Relaxed structures from a DFT study of the aqueous equilibrium [Y(OH)3(H2O)4] ⇌ [Y(OH)4(H2O)2]⁻ + H2O + H⁺

They can include metastable forms and fragments. Learned potentials proposed many of the starting structures.

A dissolved species (9 H, 6 O and 1 Y atoms, singlet), relaxed in B3LYP-D4 in a continuum of water:
16
pbc="F F F"
Y -0.43 0.314 0.345
O -2.54 0.102 0.181
O 2 0.325 -0.113
O 0.054 -2.105 0.149
O -0.273 0.004 -2.1
O -0.155 2.473 0.213
O -0.081 -0.067 2.469
H -3.485 0.024 0.028
H 2.557 -0.205 0.479
H 2.41 1.205 -0.128
H 0.487 -2.524 0.91
H 0.539 -2.421 -0.629
H 0.555 -0.34 -2.472
H -0.98 -0.492 -2.543
H -0.889 3.096 0.128
H 0.23 0.61 3.084

A dissolved species (11 H, 7 O and 1 Y atoms, singlet), relaxed in B3LYP-D4 in a continuum of water:
19
pbc="F F F"
Y -0.17 -0.039 -0.22
O 1.997 0.575 1.109
O -2.363 -0.158 -0.283
O -0.607 -0.098 -2.657
O -0.834 1.39 1.702
O 0.812 1.902 -0.798
O -0.268 -1.555 1.741
O 0.991 -1.741 -0.97
H 2.743 0.008 0.863
H 1.945 1.273 0.402
H -2.815 -0.546 -1.043
H -1.102 0.66 -3.007
H 0.192 -0.154 -3.205
H -0.188 1.469 2.423
H -1.67 1.151 2.132
H 1.113 2.024 -1.709
H -0.99 -1.406 2.373
H -0.322 -2.496 1.51
H 1.536 -2.259 -0.363

A dissolved species (7 H, 5 O and 1 Y atoms, singlet), relaxed in B3LYP-D4 in a continuum of water:
13
pbc="F F F"
Y 0.068 0.01 -0.02
O -0.647 1.367 -1.891
O 0.824 -1.429 -1.444
O 0.427 -1.639 1.715
O -1.893 0.316 0.829
O 1.643 1.332 0.631
H -1.055 2.228 -1.705
H -2.735 -0.125 0.661
H 0.337 -2.143 -1.876
H 1.557 2.03 1.294
H 0.181 -1.411 2.626
H -0.003 1.532 -2.599
H 1.296 -2.068 1.779

A dissolved species (15 H, 9 O and 1 Y atoms, singlet), relaxed in B3LYP-D4 in a continuum of water:
25
pbc="F F F"
Y -0.008 0.057 0.116
O -0.876 -1.905 0.978
O -0.448 2.55 0.592
O -1.915 0.255 1.929
O -2.239 0.156 -1.045
O 0.952 0.868 1.98
O 1.691 -1.824 0.693
O -0.053 1.122 -2.035
O 0.26 -1.51 -1.818
O 2.212 0.763 -0.847
H -1.392 -2.474 0.39
H 0.114 2.276 1.367
H -1.33 2.724 0.956
H -1.495 0.488 2.771
H -1.772 -0.726 1.825
H -1.669 0.546 -1.764
H -2.555 -0.697 -1.379
H 1.918 0.912 1.997
H 2.155 -1.628 1.521
H 0.816 -2.219 0.962
H -0.186 2.081 -2.054
H 1.097 -2.001 -1.832
H 0.326 -0.854 -2.536
H 2.776 0.037 -1.153
H 1.622 1.003 -1.614

A dissolved species with 12 outer waters (33 H, 18 O and 1 Y atoms, singlet), relaxed in B3LYP-D4 in a continuum of water:
52
pbc="F F F"
Y -0.522 -0.08 -0.676
O -2.648 -0.763 -0.656
O 1.859 -0.147 -1.014
O -0.047 -2.422 -1.059
O -0.692 -0.081 -3.108
O -0.719 2.13 -0.838
O -0.254 -0.079 1.526
H -2.892 -1.464 -0.034
H 2.322 -0.765 -0.39
H 2.366 0.711 -0.954
H -0.204 -3.047 -0.298
H 0.833 -2.632 -1.404
H 0.11 -0.516 -3.482
H -1.473 -0.638 -3.348
H -0.885 2.503 -1.715
H -1.036 0.204 2.041
O 3.966 0.849 1.753
H 3.795 -0.074 1.468
H 3.086 1.159 2.087
O -2.992 -1.557 -3.166
H -3.767 -1.104 -3.53
H -2.961 -1.296 -2.195
O -2.549 1.047 2.837
H -2.29 1.571 3.609
H -2.665 1.708 2.104
O 3.085 -1.687 0.847
H 2.373 -1.945 1.491
H 3.569 -2.497 0.63
O 3.302 2.099 -0.662
H 2.608 2.728 -0.354
H 3.683 1.735 0.171
O -4.584 1.047 -0.719
H -5.334 0.7 -0.215
H -3.885 0.324 -0.685
O 1.16 3.528 0.317
H 0.952 4.473 0.284
H 0.399 3.044 -0.146
O 1.825 -1.067 -3.633
H 1.896 -2.033 -3.639
H 1.971 -0.805 -2.694
O 0.975 -2.129 2.464
H 0.455 -1.297 2.164
H 1.078 -2.065 3.425
O -2.86 2.719 0.703
H -2.052 2.543 0.144
H -3.57 2.222 0.234
O -0.488 -3.949 1.104
H -0.056 -4.817 1.086
H 0.056 -3.396 1.722
O 1.475 1.759 2.466
H 0.849 1.059 2.123
H 1.377 2.489 1.817

A dissolved species with 12 outer waters (33 H, 18 O and 1 Y atoms, singlet), relaxed in B3LYP-D4 in a continuum of water:
52
pbc="F F F"
Y -0.219 0.107 0.093
O -2.223 -0.727 0.495
O 2.235 0.382 -0.142
O 0.636 -2.186 0.158
O -0.331 -0.29 -2.272
O -0.668 2.203 -0.371
O 0.341 0.261 2.267
H -3.021 -0.183 0.348
H 2.615 -0.19 0.56
H 2.557 1.299 0.063
H 1.369 -2.191 0.807
H 1.012 -2.543 -0.683
H 0.597 -0.338 -2.606
H -0.732 -1.168 -2.511
H -0.88 2.828 0.336
H -0.384 -0.029 2.846
O 2.302 2.101 -3.902
H 1.648 2.188 -4.613
H 1.899 2.57 -3.121
O -4.585 0.941 0.383
H -5.365 0.448 0.087
H -4.647 0.944 1.37
O -2.639 -3.13 -0.497
H -2.49 -2.22 -0.084
H -2.245 -3.758 0.126
O -2.361 -0.812 3.139
H -2.301 -0.86 2.133
H -2.516 -1.72 3.436
O 1.269 2.691 2.681
H 1.69 2.712 3.552
H 0.897 1.756 2.582
O 2.92 2.903 0.564
H 2.374 2.9 1.398
H 3.834 3.069 0.836
O -4.481 0.916 3.149
H -5.252 0.519 3.583
H -3.755 0.249 3.248
O -1.202 -2.809 -2.806
H -0.284 -3.115 -2.659
H -1.689 -3.011 -1.968
O 1.306 3.366 -1.721
H 1.997 3.345 -1.029
H 0.525 2.927 -1.262
O 2.46 -1.279 2.066
H 3 -1.42 2.856
H 1.673 -0.708 2.335
O 1.575 -3.012 -2.295
H 1.959 -2.173 -2.635
H 2.267 -3.684 -2.39
O 2.397 -0.398 -2.787
H 2.425 0.45 -3.296
H 2.492 -0.124 -1.846

A dissolved species with 12 outer waters (35 H, 19 O and 1 Y atoms, singlet), relaxed in B3LYP-D4 in a continuum of water:
55
pbc="F F F"
Y -0.06 -0.715 -0.132
O 2.123 -0.522 0.978
O -2.294 -1.163 0.104
O -0.961 -0.689 -2.381
O -0.786 0.476 1.851
O 0.612 1.361 -0.718
O -0.046 -2.573 1.565
O 1.194 -2.233 -1.264
H 2.259 -1.033 1.813
H 2.371 0.408 1.164
H -2.597 -1.87 -0.483
H -1.581 0.06 -2.585
H -0.272 -0.717 -3.076
H -0.214 1.004 2.459
H -1.372 -0.067 2.412
H 1.217 1.32 -1.486
H -0.885 -2.504 2.074
H -0.109 -3.394 1.018
H 2.071 -2.34 -0.869
O 1.438 -1.209 -3.649
H 1.427 -1.695 -2.758
H 1.654 -1.863 -4.328
O 0.577 3.292 -4.112
H 0.005 3.337 -3.307
H -0.008 2.979 -4.818
O -2.422 -1.689 2.621
H -3.264 -2.021 2.964
H -2.541 -1.538 1.621
O -0.873 3.187 -1.795
H -0.313 2.504 -1.283
H -1.03 3.933 -1.199
O 2.199 2.25 1.111
H 1.558 1.999 0.352
H 2.832 2.891 0.758
O 2.159 -2.116 3.194
H 1.331 -2.423 2.764
H 1.872 -1.482 3.894
O 2.325 1.352 -3.079
H 1.729 1.985 -3.539
H 2.057 0.459 -3.392
O -2.72 1.369 -2.708
H -3.273 1.178 -1.911
H -2.139 2.11 -2.415
O -4.054 0.722 -0.375
H -3.928 1.423 0.282
H -3.372 0.012 -0.141
O 0.069 -4.473 -0.401
H 0.481 -3.669 -0.845
H -0.775 -4.613 -0.855
O 0.898 1.954 3.409
H 1.457 2.207 2.626
H 0.545 2.78 3.772
O 1.482 -0.183 5.055
H 0.662 -0.368 5.537
H 1.281 0.61 4.505

A dissolved species with 12 outer waters (35 H, 19 O and 1 Y atoms, singlet), relaxed in B3LYP-D4 in a continuum of water:
55
pbc="F F F"
Y 0.076 -0.7 0.263
O 2.345 -0.914 1.203
O -2.123 -0.318 0.749
O -1.144 -0.793 -1.863
O 0.041 0.569 2.329
O 0.97 1.158 -0.615
O -0.274 -2.56 1.886
O 1.043 -2.379 -0.948
H 2.35 -1.258 2.126
H 2.802 -0.045 1.204
H -2.75 -0.528 0.044
H -1.611 0.054 -2.098
H -0.556 -1.025 -2.616
H 0.834 1.007 2.724
H -0.658 1.261 2.27
H 1.23 1.1 -1.556
H -1.133 -2.387 2.351
H -0.432 -3.346 1.303
H 1.931 -2.574 -0.617
O -0.878 3.025 -0.658
H -0.484 3.877 -0.945
H -0.124 2.353 -0.626
O 1.788 0.948 -3.399
H 1.517 0.006 -3.515
H 1.17 1.452 -3.95
O -2.789 -2.983 -1.315
H -2.257 -2.192 -1.566
H -3.107 -3.347 -2.154
O 3.069 1.732 0.777
H 3.805 2.034 0.227
H 2.265 1.585 0.163
O -0.586 -4.342 -0.172
H -1.433 -4.012 -0.546
H 0.081 -3.691 -0.542
O 0.947 -1.653 -3.406
H 0.983 -2.39 -4.031
H 1.082 -2.036 -2.467
O 1.885 -2.238 3.567
H 1.596 -1.672 4.299
H 1.059 -2.457 3.075
O -2.397 1.55 -2.338
H -1.868 2.181 -1.779
H -2.306 1.874 -3.246
O -2.141 2.162 1.669
H -2.279 1.244 1.288
H -1.73 2.645 0.918
O 2.267 1.804 3.352
H 2.064 2.697 3.668
H 2.671 1.928 2.459
O -2.629 -1.687 2.902
H -3.384 -2.274 2.749
H -2.544 -1.126 2.059
O 0.199 5.476 -1.494
H 0.835 5.828 -0.852
H 0.712 5.38 -2.312

A dissolved species with 12 outer waters (39 H, 21 O and 1 Y atoms, singlet), relaxed in B3LYP-D4 in a continuum of water:
61
pbc="F F F"
Y -0.845 -0.266 -0.186
O -0.055 0.208 -2.615
O -1.605 0.749 1.733
O -0.671 -2.365 -1.412
O 0.687 1.92 2.189
O -2.64 0.63 -1.211
O -0.172 -1.827 1.662
O 0.183 1.817 -0.507
O -2.83 -1.783 0.504
O 1.685 -0.621 -0.204
H 0.28 1.036 -2.207
H 0.709 -0.221 -3.085
H -2.24 1.451 1.507
H 0.248 -2.633 -1.636
H -1.096 -3.159 -1.014
H -0.233 1.506 2.219
H 0.758 2.041 1.209
H -2.538 0.918 -2.132
H 0.631 -1.488 2.118
H -0.865 -1.831 2.351
H -0.406 2.579 -0.582
H -2.965 -1.66 1.471
H -3.665 -1.485 0.066
H 2.15 0.156 -0.591
H 1.997 -0.638 0.735
O 2.682 1.822 -1.073
H 1.699 1.987 -0.856
H 3.198 2.263 -0.383
O -2.479 -1.193 3.129
H -2.197 -0.31 2.688
H -2.97 -0.983 3.935
O -4.845 -0.702 -0.974
H -5.477 -0.165 -0.474
H -4.038 -0.101 -1.127
O 3.814 1.065 -3.426
H 3.744 1.779 -4.077
H 3.408 1.426 -2.6
O -3.369 2.688 0.294
H -4.327 2.62 0.418
H -3.13 1.926 -0.318
O -2.125 1.058 -4.184
H -1.309 0.747 -3.722
H -1.924 1.967 -4.454
O 3.998 0.431 4.229
H 3.533 1.305 4.221
H 4.86 0.601 3.82
O -2.165 -4.325 -0.159
H -2.526 -3.482 0.213
H -1.702 -4.748 0.58
O 2 -0.957 -3.942
H 2.189 -1.672 -3.297
H 2.705 -0.281 -3.802
O 2.041 -0.436 2.467
H 1.59 0.448 2.434
H 2.813 -0.302 3.063
O 2.047 -2.74 -1.821
H 2.574 -3.483 -1.491
H 2.089 -2.032 -1.13
O 2.441 2.706 4.141
H 1.791 2.504 3.424
H 2.866 3.536 3.874

A dissolved species with 12 outer waters (39 H, 21 O and 1 Y atoms, singlet), relaxed in B3LYP-D4 in a continuum of water:
61
pbc="F F F"
Y 0.583 -0.278 0.82
O 2.622 0.968 -2.323
O -0.508 0.915 2.386
O 1.39 -2.253 -0.418
O 1.464 2.169 3.686
O -0.902 0.016 -0.874
O 1.109 -1.585 2.862
O 1.35 1.655 -0.088
O -1.238 -1.922 1.178
O 3.028 -0.289 1.203
H 2.121 1.248 -1.496
H 1.937 0.643 -2.946
H -1.21 1.446 1.978
H 2.283 -2.057 -0.802
H 1.499 -3.055 0.116
H 0.691 1.759 3.197
H 2.089 2.431 2.977
H -0.594 0.716 -1.467
H 1.761 -1.107 3.435
H 0.298 -1.623 3.408
H 0.665 2.296 -0.352
H -1.54 -1.829 2.105
H -2.064 -1.884 0.64
H 3.481 -0.59 0.384
H 3.331 0.634 1.353
O -0.808 3.459 -1.037
H -1.53 2.98 -0.574
H -0.789 3.059 -1.935
O -1.455 -1.055 3.799
H -1.183 -0.187 3.351
H -1.986 -0.832 4.577
O 2.67 -0.103 4.547
H 3.601 -0.045 4.286
H 2.271 0.77 4.278
O -2.586 1.751 0.319
H -2.016 1.039 -0.087
H -3.501 1.455 0.127
O -0.77 2.332 -3.6
H -0.305 1.478 -3.769
H -1.686 2.173 -3.87
O 3.717 -1.214 -1.292
H 4.492 -1.55 -1.765
H 3.39 -0.403 -1.783
O -3.669 -1.935 -0.163
H -3.503 -2.367 -1.045
H -4.217 -2.567 0.327
O -3.019 -3.097 -2.52
H -3.498 -2.753 -3.289
H -2.101 -2.72 -2.593
O -0.581 -1.936 -2.516
H -0.779 -1.182 -1.851
H 0.117 -2.429 -2.048
O 0.617 -0.017 -4.028
H 0.201 -0.801 -3.583
H 0.802 -0.286 -4.94
O 3.183 2.462 1.496
H 3.782 3.115 1.107
H 2.451 2.272 0.803
O -5.026 0.479 -0.253
H -5.35 0.63 -1.153
H -4.582 -0.403 -0.285

A dissolved species (8 H, 6 O and 1 Y atoms, charge -1, singlet), relaxed in B3LYP-D4 in a continuum of water:
15
pbc="F F F"
Y -0.725 -0.27 0.181
O 1.76 -0.965 0.526
O -2.642 0.75 0.092
O 0.275 0.578 2.015
O -0.28 -0.595 -2.006
O -1.383 -2.219 0.873
O 0.366 1.749 -1.049
H 0.357 1.532 2.149
H 0.313 -1.299 -2.302
H -2.818 1.655 -0.196
H 2.374 -0.54 -0.092
H -0.86 -2.997 1.105
H 1.294 1.894 -0.811
H 1.596 -0.298 1.246
H 0.373 1.025 -1.731

A dissolved species (6 H, 5 O and 1 Y atoms, charge -1, singlet), relaxed in B3LYP-D4 in a continuum of water:
12
pbc="F F F"
Y -0.333 -0.162 0.167
O 1.452 -1.015 1.136
O -0.477 -0.331 -2.026
O 1.418 1.492 -0.53
O -1.343 1.522 1.141
O -1.816 -1.656 0.738
H -1.889 -2.602 0.561
H -0.983 2.417 1.198
H 1.357 -1.742 1.766
H -1.194 -0.843 -2.423
H 1.489 1.638 -1.487
H 2.319 1.279 -0.24

A dissolved species (10 H, 7 O and 1 Y atoms, charge -1, singlet), relaxed in B3LYP-D4 in a continuum of water:
18
pbc="F F F"
Y -0.39 0.056 -0.224
O 1.503 0.963 1.411
O -1.445 1.896 0.339
O -0.916 -0.881 2.2
O -0.585 -0.101 -2.439
O -2.162 -1.314 -0.011
O 1.207 1.563 -1.574
O 1.413 -1.285 0.1
H 1.811 0.071 1.086
H 1.26 0.829 2.339
H -1.083 2.658 0.808
H -1.545 -1.353 1.586
H -0.26 -1.546 2.462
H -1.394 -0.352 -2.902
H -2.26 -2.09 -0.578
H 2.121 1.243 -1.614
H 0.744 1.148 -2.339
H 1.982 -1.504 -0.651

A dissolved species (4 H, 4 O and 1 Y atoms, charge -1, singlet), relaxed in B3LYP-D4 in a continuum of water:
9
pbc="F F F"
Y -0.072 0.12 -0.079
O 1.252 0.095 -1.799
O 0.969 -0.349 1.76
O -1.688 -1.31 -0.348
O -0.889 2.134 0.021
H 1.422 -0.655 -2.384
H 1.913 -0.504 1.897
H -1.79 -2.155 0.109
H -1.116 2.623 0.823

A dissolved species (8 H, 6 O and 1 Y atoms, charge -1, singlet), relaxed in B3LYP-D4 in a continuum of water:
15
pbc="F F F"
Y 0.389 -0.425 -0.319
O -2.109 -0.204 0.294
O 0.136 -2.475 -0.984
O 0.685 -0.618 1.907
O -0.854 0.777 -1.775
O 2.427 -0.133 -1.02
O 0.429 1.82 0.974
H 0.582 1.145 1.688
H -0.95 0.464 -2.685
H -2.315 0.446 0.983
H -0.563 -3.116 -0.804
H 0.021 -1.016 2.487
H 2.912 0.699 -1.096
H 1.253 2.327 0.906
H -2.043 0.309 -0.555

A dissolved species with 12 outer waters (30 H, 17 O and 1 Y atoms, charge -1, singlet), relaxed in B3LYP-D4 in a continuum of water:
48
pbc="F F F"
Y -1.373 0.11 0.623
O 0.372 -0.485 1.888
O -1.867 -0.973 -1.251
O 0.266 1.423 -0.51
O -2.451 1.993 0.987
O -2.77 -1.081 1.916
H -3.255 -1.84 1.564
H -3.207 1.87 1.586
H 0.074 -0.953 2.688
H -2.732 -1.4 -1.324
H -0.067 1.924 -1.301
H 1.1 0.967 -0.791
O 4.286 0.926 0.717
H 3.576 1.114 1.391
H 4.921 1.654 0.776
O 1.488 -0.883 -3.549
H 2.013 -0.472 -2.823
H 2.111 -1.05 -4.272
O 0.106 -2.707 -1.823
H 0.606 -2.216 -2.507
H -0.659 -2.102 -1.608
O -4.468 0.74 2.903
H -3.877 0.019 2.533
H -5.319 0.617 2.459
O 2.242 1.275 2.441
H 1.521 0.587 2.256
H 2.499 1.132 3.363
O -3.103 3.263 -1.205
H -3.161 4.207 -0.994
H -2.88 2.803 -0.329
O 1.754 -2.118 0.315
H 1.202 -1.554 0.937
H 1.142 -2.427 -0.397
O -1.271 -1.817 4
H -1.876 -1.595 3.231
H -1.157 -2.777 3.959
O -1.162 0.106 -3.61
H -0.236 -0.202 -3.699
H -1.467 -0.3 -2.749
O 2.51 0.051 -1.192
H 3.247 0.474 -0.698
H 2.304 -0.761 -0.662
O -0.838 2.66 -2.652
H -1.016 1.788 -3.086
H -1.683 2.906 -2.201
O 4.469 -1.899 1.013
H 3.54 -2.073 0.75
H 4.548 -0.926 0.937

A dissolved species with 12 outer waters (30 H, 17 O and 1 Y atoms, charge -1, singlet), relaxed in B3LYP-D4 in a continuum of water:
48
pbc="F F F"
Y 0.592 0.282 -0.196
O 2.111 -0.885 0.948
O 0.32 -0.091 -2.326
O 2.517 1.647 -0.953
O -0.226 2.167 0.626
O -1.09 -1.008 0.527
H -1.162 -1.12 1.486
H 0.299 2.969 0.458
H 2.135 -1.828 0.691
H -0.18 -0.842 -2.698
H 2.619 1.495 -1.928
H 3.326 1.279 -0.513
O -2.878 2.524 0.682
H -3.07 2.251 1.605
H -1.881 2.446 0.624
O -0.741 -3.312 -0.639
H -1.357 -3.965 -0.276
H -0.924 -2.446 -0.139
O -3.492 -0.652 -2.979
H -4.359 -1.06 -3.118
H -3.487 -0.373 -2.021
O 2.297 1.028 -3.589
H 2.921 0.354 -3.895
H 1.508 0.516 -3.207
O 4.371 0.384 0.574
H 3.561 -0.196 0.757
H 4.996 -0.185 0.1
O -3.39 -0.006 -0.369
H -3.303 0.937 -0.094
H -2.544 -0.421 -0.028
O 1.095 -0.786 3.401
H 0.517 -1.559 3.488
H 1.49 -0.862 2.477
O 1.792 4.217 -0.212
H 2.354 4.496 0.525
H 2.154 3.343 -0.489
O -0.382 1.578 3.247
H 0.111 0.729 3.33
H -0.288 1.832 2.285
O -1.311 -2.365 -3.211
H -1.174 -2.766 -2.324
H -2.125 -1.817 -3.125
O -3.089 1.52 3.343
H -3.394 0.604 3.255
H -2.097 1.458 3.368
O 1.917 -3.631 0.014
H 1.988 -4.286 0.724
H 0.953 -3.598 -0.206

A dissolved species with 12 outer waters (32 H, 18 O and 1 Y atoms, charge -1, singlet), relaxed in B3LYP-D4 in a continuum of water:
51
pbc="F F F"
Y 0.688 -0.303 0.358
O 2.16 -2.039 1.204
O -0.465 1.319 -0.675
O 1.306 0.846 2.238
O 0.935 -1.572 -1.524
O -1.062 -1.267 1.278
O 2.733 0.772 -0.5
H 0.531 1.219 2.693
H 1.54 -2.323 -1.442
H -0.281 1.519 -1.608
H 1.76 -2.944 1.137
H -1.83 -0.747 1.572
H 2.801 1.677 -0.126
H 2.353 -1.863 2.156
H 2.602 0.843 -1.476
O 2.489 -0.967 3.708
H 2.052 -0.199 3.211
H 3.391 -0.672 3.898
O -1.543 -3.579 0.154
H -1.542 -3.352 -0.8
H -1.426 -2.681 0.608
O 2.023 0.284 -3.111
H 1.628 -0.477 -2.593
H 1.234 0.794 -3.394
O -2.519 -0.155 -3.231
H -2.821 0.227 -2.376
H -2.105 -1.019 -2.988
O -3.253 0.628 2.002
H -3.269 0.812 1.035
H -2.584 1.255 2.358
O 0.953 -4.442 0.767
H 0.018 -4.185 0.536
H 0.872 -5.032 1.531
O -1.285 -2.504 -2.475
H -0.384 -2.153 -2.143
H -1.081 -3.092 -3.217
O -0.268 3.565 0.722
H -0.356 2.742 0.15
H 0.691 3.596 0.915
O -1.235 2.325 2.943
H -1.469 2.969 3.628
H -0.914 2.863 2.17
O -3.05 1.083 -0.753
H -2.039 1.209 -0.701
H -3.407 1.961 -0.955
O 2.466 2.941 1.207
H 2.068 2.15 1.706
H 3.158 3.306 1.777
O -0.421 1.546 -3.648
H -0.643 2.188 -4.338
H -1.198 0.93 -3.588

A dissolved species with 12 outer waters (32 H, 18 O and 1 Y atoms, charge -1, singlet), relaxed in B3LYP-D4 in a continuum of water:
51
pbc="F F F"
Y -0.499 0.654 0.195
O 1.799 -0.19 -0.171
O -2.412 1.773 0.423
O 0.606 1.474 1.988
O -0.795 -0.04 -1.953
O -1.289 -1.258 1.026
O 0.429 2.655 -0.907
H 0.141 2.101 2.572
H -1.636 -0.459 -2.181
H -2.443 2.696 0.134
H 1.863 -0.561 -1.091
H -1.58 -1.278 1.949
H 1.345 2.767 -0.58
H 2.402 0.58 -0.087
H 0.487 2.505 -1.886
O 0.225 -3.442 0.685
H 1.087 -3.151 1.051
H -0.359 -2.635 0.799
O -3.094 1.694 2.959
H -3.967 2.103 3.052
H -2.881 1.731 1.971
O 2.54 -2.146 1.598
H 2.377 -1.436 0.929
H 3.463 -2.414 1.479
O -0.961 3.179 3.805
H -1.776 2.663 3.58
H -0.738 2.912 4.709
O 1.513 -0.436 3.649
H 1.168 0.274 3.033
H 1.928 -1.085 3.048
O -4.303 0.344 -0.927
H -3.626 0.888 -0.443
H -3.976 -0.577 -0.835
O 0.85 -3.901 -1.916
H 0.608 -3.757 -0.96
H 1.587 -4.53 -1.897
O 1.414 -1.282 -2.586
H 0.5 -0.881 -2.418
H 1.304 -2.249 -2.425
O 0.193 1.888 -3.498
H 0.998 1.483 -3.887
H -0.255 1.13 -3.02
O -3.161 -2.219 -0.589
H -3.7 -2.851 -0.092
H -2.467 -1.894 0.062
O 2.709 2.273 0.671
H 3.44 2.633 1.193
H 1.959 2.05 1.318
O 2.466 0.43 -4.399
H 2.149 -0.312 -3.825
H 2.369 0.106 -5.307

A dissolved species with 12 outer waters (36 H, 20 O and 1 Y atoms, charge -1, singlet), relaxed in B3LYP-D4 in a continuum of water:
57
pbc="F F F"
Y 0.205 -0.041 -0.25
O 1.31 0.284 -2.554
O -0.556 2.052 -0.7
O -1.568 -0.42 1.094
O -0.932 -1.002 -1.96
O 1.458 -1.95 -0.266
O 2.285 1.2 0.141
O -0.584 3.313 1.642
O 0.726 -0.397 2.295
H 0.571 -0.298 -2.843
H 2.167 -0.169 -2.749
H -0.098 2.527 -1.413
H -2.271 -1.018 0.786
H -1.818 -0.631 -2.107
H 1.346 -2.585 -0.986
H 2.25 1.604 1.039
H 3.018 0.538 0.147
H -0.513 2.906 0.726
H -1.374 2.856 1.999
H 1.211 -1.252 2.404
H -0.237 -0.615 2.267
O -1.593 -3.435 -1.295
H -1.822 -3.909 -2.107
H -1.292 -2.51 -1.597
O 1.092 2.977 -3.033
H 1.196 1.998 -2.971
H 0.557 3.12 -3.827
O -5.198 0.507 2.947
H -5.432 1.005 3.743
H -4.38 0.951 2.602
O 2.049 -2.798 2.161
H 3.015 -2.661 2.23
H 1.837 -2.603 1.199
O -3.118 2.345 -0.787
H -2.096 2.279 -0.808
H -3.346 3.186 -1.209
O -3.777 -0.013 -1.939
H -4.493 0.096 -2.583
H -3.615 0.89 -1.561
O 1.681 2.159 2.69
H 1.36 1.233 2.766
H 0.875 2.643 2.376
O -3.745 -2.11 -0.083
H -3.85 -1.375 -0.728
H -3.057 -2.682 -0.493
O 3.79 -0.835 -2.92
H 4.029 -0.904 -1.964
H 4.396 -0.174 -3.288
O -2.93 1.652 1.934
H -3.179 2.039 1.068
H -2.386 0.841 1.653
O 3.891 -0.985 -0.203
H 2.981 -1.429 -0.229
H 4.363 -1.41 0.541
O 4.875 -2.266 2.12
H 5.247 -1.705 2.82
H 5.48 -3.021 2.057

A dissolved species with 12 outer waters (36 H, 20 O and 1 Y atoms, charge -1, singlet), relaxed in B3LYP-D4 in a continuum of water:
57
pbc="F F F"
Y -0.204 -0.141 -0.221
O 1.358 -0.687 -2.133
O -1.533 0.423 -2.02
O -1.545 -0.708 1.529
O -0.805 -2.264 -0.835
O 1.542 -1.012 1.006
O 1.381 1.716 -0.291
O -1.325 1.972 0.513
O 1.722 0.196 3.341
H 0.799 -0.821 -2.937
H 1.839 -1.539 -1.98
H -1.523 1.379 -2.194
H -1.667 -1.661 1.639
H -0.648 -2.407 -1.78
H 1.404 -1.958 1.159
H 1.665 2.072 0.585
H 2.217 1.531 -0.78
H -0.985 2.55 1.245
H -2.248 1.727 0.765
H 1.66 -0.308 2.468
H 0.784 0.26 3.639
O 3.984 -1.001 0.172
H 4.59 -1.083 0.922
H 3.036 -0.973 0.562
O -1.002 0.374 3.854
H -1.242 -0.068 2.974
H -1.342 -0.219 4.539
O -3.443 -2.744 -0.685
H -2.454 -2.597 -0.713
H -3.798 -1.881 -0.984
O -0.583 -0.878 -4.049
H -0.498 -0.287 -4.811
H -1.031 -0.325 -3.319
O -4.031 -0.095 -1.497
H -4.586 0.201 -2.232
H -3.069 0.122 -1.755
O 2.101 2.559 2.224
H 2.96 2.95 2.442
H 2.041 1.687 2.719
O 0.908 -3.929 0.193
H 0.58 -4.835 0.095
H 0.185 -3.325 -0.194
O 2.845 -2.93 -1.517
H 2.214 -3.384 -0.908
H 3.41 -2.389 -0.923
O -3.714 0.752 1.148
H -3.992 0.524 0.234
H -2.983 0.092 1.34
O 3.591 0.914 -1.768
H 3.921 0.308 -1.063
H 2.875 0.381 -2.178
O -0.388 3.6 2.473
H -0.418 4.52 2.17
H 0.568 3.349 2.448
O -1.414 3.458 -1.811
H -2.305 3.831 -1.884
H -1.404 3.002 -0.936
